Relaxed structures: Pm-3m YMg(111) on Pn-3m SiC2N4(111)

3 cells of YMg(111) on 1 of SiC2N4(111), with [11-2] along [10-1]; the film is strained by +0.8% and +0.8% in the plane and +0.0% along its normal. The learned potential PET-MAD placed the film on the substrate, for up to three pairs of terminations. DFT then relaxed up to 6 Å on each side of the interface, with the rest of the substrate held and the rest of the film rigid, and the same atoms of each slab alone.

The interface (20 C, 18 Mg, 40 N, 10 Si and 18 Y atoms), relaxed in r2SCAN+rVV10:
106
Lattice="9.3895 0 0 -4.6948 8.1316 0 0 0 43.2" pbc="T T F"
N 8.793 0.703 6.842
C 9.077 0.356 7.937
C 7.084 3.463 8.141
N -1.151 3.871 8.078
N 6.001 3.001 8.159
C 2.34 4.25 8.339
N 1.425 5.08 8.293
Si -0.212 5.194 8.314
N -0.926 6.671 8.315
N 3.278 3.529 8.36
C -0.659 7.87 8.415
N 4.189 0.91 8.471
Si 4.546 2.525 8.91
N -4.589 8.114 9.076
N 4.724 2.707 10.527
Si 0.005 -0.001 10.71
N -0.004 1.574 11.347
N 3.327 7.348 11.342
N -3.327 7.349 11.352
C 0 2.711 11.724
C 4.695 2.711 11.724
C -2.347 6.776 11.724
C 2.347 6.776 11.724
N 0 3.844 12.125
N -1.366 6.21 12.125
N 1.366 6.21 12.125
Si 0 5.421 12.683
N 4.695 2.711 12.926
N 0 5.421 14.356
Si 4.695 2.711 14.599
N 3.329 1.922 15.157
N 6.061 1.922 15.157
N 4.695 4.288 15.157
C 2.347 1.355 15.558
C 7.042 1.355 15.558
C 0 5.421 15.558
C 4.695 5.421 15.558
N 1.366 0.789 15.958
N 8.024 0.789 15.958
N 4.695 6.554 15.958
Si 0 0 16.516
N 0 5.421 16.76
N 0 0 18.189
Si 0 5.421 18.433
N -1.366 4.632 18.99
N 1.366 4.632 18.99
N 0 6.998 18.99
C 0 0 19.391
C 4.695 0 19.391
C -2.347 4.066 19.391
C 2.347 4.066 19.391
N 4.706 1.117 19.844
N 3.338 3.507 19.771
N 6.079 3.496 19.838
Si 4.684 2.718 20.344
N -4.621 8.086 20.588
N 4.549 2.774 22.077
Si -4.142 8.109 22.198
C -1.499 6.824 22.307
N -2.648 7.271 22.435
N -0.432 6.272 22.501
N 0.781 1.65 22.577
C 1.025 2.829 22.616
N 1.331 4.018 22.755
C 5.025 1.908 22.851
N 3.985 7.48 23.097
C 3.586 6.282 23.647
N 5.383 1.193 23.739
Si 0.704 5.454 23.733
Y 3.49 4.041 23.991
N 2.176 6.284 24.13
Y 7.431 0.465 24.56
Y -1.936 6.08 24.645
Mg -0.289 3.424 25.637
Mg 4.37 0.771 25.704
Mg 4.604 6.177 25.937
Y 1.327 6.081 26.556
Y 1.339 0.821 26.814
Y 6.156 3.456 26.832
Mg 3.009 3.493 27.585
Mg 7.637 0.686 27.806
Mg -1.789 6.198 27.876
Y 4.55 0.741 28.89
Y -0.191 3.493 28.893
Y 4.49 6.167 28.979
Mg 1.384 0.753 30.011
Mg 6.079 3.464 30.011
Mg 1.384 6.175 30.011
Y 7.644 0.753 31.108
Y 2.949 3.464 31.108
Y -1.746 6.175 31.108
Mg 4.519 0.752 32.106
Mg -0.176 3.462 32.106
Mg 4.519 6.173 32.106
Y 1.388 0.748 33.282
Y 6.083 3.458 33.282
Y 1.388 6.169 33.282
Mg 7.653 0.745 34.537
Mg 2.958 3.456 34.537
Mg -1.736 6.166 34.537
Y 4.522 0.745 35.274
Y -0.173 3.456 35.274
Y 4.522 6.166 35.274
Mg 1.394 0.746 36.315
Mg 6.088 3.457 36.315
Mg 1.394 6.167 36.315

The strained slab of Pm-3m YMg(111) alone (18 Mg and 18 Y atoms), relaxed in r2SCAN+rVV10:
36
Lattice="9.3895 0 0 -4.6948 8.1316 0 0 0 25.6" pbc="T T F"
Y 7.62 0.752 6.973
Y 2.926 3.462 6.973
Y -1.769 6.173 6.973
Mg 4.496 0.76 7.929
Mg -0.199 3.47 7.929
Mg 4.496 6.181 7.929
Y 1.362 0.753 8.987
Y 6.056 3.464 8.987
Y 1.362 6.174 8.987
Mg 7.625 0.759 10.149
Mg 2.931 3.47 10.149
Mg -1.764 6.18 10.149
Y 4.496 0.76 11.181
Y -0.199 3.47 11.181
Y 4.496 6.181 11.181
Mg 1.365 0.755 12.304
Mg 6.059 3.466 12.304
Mg 1.365 6.176 12.304
Y 7.624 0.755 13.402
Y 2.93 3.466 13.402
Y -1.765 6.176 13.402
Mg 4.5 0.753 14.399
Mg -0.195 3.464 14.399
Mg 4.5 6.175 14.399
Y 1.369 0.749 15.575
Y 6.063 3.46 15.575
Y 1.369 6.17 15.575
Mg 7.634 0.747 16.831
Mg 2.939 3.457 16.831
Mg -1.756 6.168 16.831
Y 4.502 0.747 17.567
Y -0.192 3.457 17.567
Y 4.502 6.168 17.567
Mg 1.374 0.748 18.609
Mg 6.069 3.458 18.609
Mg 1.374 6.169 18.609

The interface (20 C, 18 Mg, 40 N, 10 Si and 18 Y atoms), relaxed in r2SCAN+rVV10:
106
Lattice="9.3895 0 0 -4.6948 8.1316 0 0 0 43.2" pbc="T T F"
N 8.793 0.703 6.671
C 9.077 0.356 7.766
N -1.151 3.871 7.906
N 6.001 3.001 7.987
C 7.084 3.463 7.97
N 1.425 5.08 8.122
Si -0.212 5.194 8.142
N -0.926 6.671 8.144
N 3.278 3.529 8.189
C 2.34 4.25 8.168
C -0.659 7.87 8.244
N 4.189 0.91 8.3
Si 4.546 2.525 8.739
N -4.589 8.114 8.905
N 4.724 2.707 10.356
Si 0.005 -0.001 10.539
N -0.004 1.574 11.176
N -3.327 7.349 11.181
N 3.327 7.348 11.171
C 0 2.711 11.553
C 4.695 2.711 11.553
C -2.347 6.776 11.553
C 2.347 6.776 11.553
N 0 3.844 11.954
N -1.366 6.21 11.954
N 1.366 6.21 11.954
Si 0 5.421 12.511
N 4.695 2.711 12.755
N 0 5.421 14.185
Si 4.695 2.711 14.428
N 3.329 1.922 14.986
N 6.061 1.922 14.986
N 4.695 4.288 14.986
C 2.347 1.355 15.386
C 7.042 1.355 15.386
C 0 5.421 15.386
C 4.695 5.421 15.386
N 1.366 0.789 15.787
N 8.024 0.789 15.787
N 4.695 6.554 15.787
Si 0 0 16.345
N 0 5.421 16.588
N 0 0 18.018
Si 0 5.421 18.261
N -1.366 4.632 18.819
N 1.366 4.632 18.819
N 0 6.998 18.819
C 0 0 19.22
C 4.695 0 19.22
C -2.347 4.066 19.22
C 2.347 4.066 19.22
N 4.702 1.16 19.514
N 3.333 3.517 19.629
N 6.066 3.522 19.662
Si 4.692 2.697 20.146
N 4.683 8.119 20.438
N 0.05 2.525 21.606
N 4.652 2.512 21.82
Si 0.16 0.876 21.864
C 0.123 3.712 21.854
N 0.176 4.903 22.002
N -1.023 7.35 22.105
C -2.03 7.967 22.277
N 1.673 0.507 22.624
N 1.727 7.021 22.649
C 4.763 3.173 22.832
C 2.641 7.787 22.772
N 8.309 0.405 23.007
Si 0.084 6.301 23.03
N 4.898 3.76 23.885
Mg 2.123 0.842 24.819
Mg 6.783 3.854 24.847
Mg 2.131 6.165 24.956
Y 8.342 0.873 25.684
Y 3.85 3.552 25.899
Y -0.819 6.332 25.954
Mg 0.676 3.542 26.639
Mg 5.35 6.369 26.702
Mg 5.364 0.879 26.817
Y 2.17 0.889 27.898
Y 6.946 3.623 27.948
Y 2.246 6.293 27.962
Mg 8.462 0.875 29.001
Mg 3.781 3.565 29.098
Mg -0.918 6.344 29.114
Y 5.348 0.894 30.123
Y 0.653 3.604 30.123
Y 5.348 6.315 30.123
Mg 2.218 0.894 31.221
Mg 6.913 3.604 31.221
Mg 2.218 6.315 31.221
Y 8.476 0.891 32.299
Y 3.782 3.602 32.299
Y -0.913 6.312 32.299
Mg 5.353 0.891 33.374
Mg 0.658 3.602 33.374
Mg 5.353 6.312 33.374
Y 2.226 0.888 34.543
Y 6.921 3.598 34.543
Y 2.226 6.309 34.543
Mg 8.49 0.89 35.576
Mg 3.796 3.6 35.576
Mg -0.899 6.311 35.576
Y 5.358 0.887 36.518
Y 0.663 3.598 36.518
Y 5.358 6.308 36.518

The strained slab of Pm-3m YMg(111) alone (18 Mg and 18 Y atoms), relaxed in r2SCAN+rVV10:
36
Lattice="9.3895 0 0 -4.6948 8.1316 0 0 0 25.6" pbc="T T F"
Mg 2.178 0.897 6.998
Mg 6.873 3.608 6.998
Mg 2.178 6.318 6.998
Y 8.439 0.896 8.033
Y 3.745 3.607 8.033
Y -0.95 6.317 8.033
Mg 5.312 0.899 8.776
Mg 0.618 3.609 8.776
Mg 5.312 6.32 8.776
Y 2.181 0.899 10.031
Y 6.875 3.609 10.031
Y 2.18 6.32 10.031
Mg 8.443 0.899 11.198
Mg 3.748 3.61 11.198
Mg -0.947 6.32 11.198
Y 5.311 0.898 12.207
Y 0.616 3.609 12.207
Y 5.311 6.32 12.207
Mg 2.181 0.898 13.304
Mg 6.875 3.609 13.304
Mg 2.181 6.32 13.304
Y 8.439 0.896 14.382
Y 3.744 3.606 14.382
Y -0.951 6.317 14.382
Mg 5.315 0.896 15.457
Mg 0.62 3.606 15.457
Mg 5.315 6.317 15.457
Y 2.188 0.892 16.627
Y 6.883 3.603 16.627
Y 2.188 6.314 16.627
Mg 8.453 0.894 17.659
Mg 3.758 3.605 17.659
Mg -0.937 6.316 17.659
Y 5.32 0.892 18.602
Y 0.626 3.602 18.602
Y 5.32 6.313 18.602
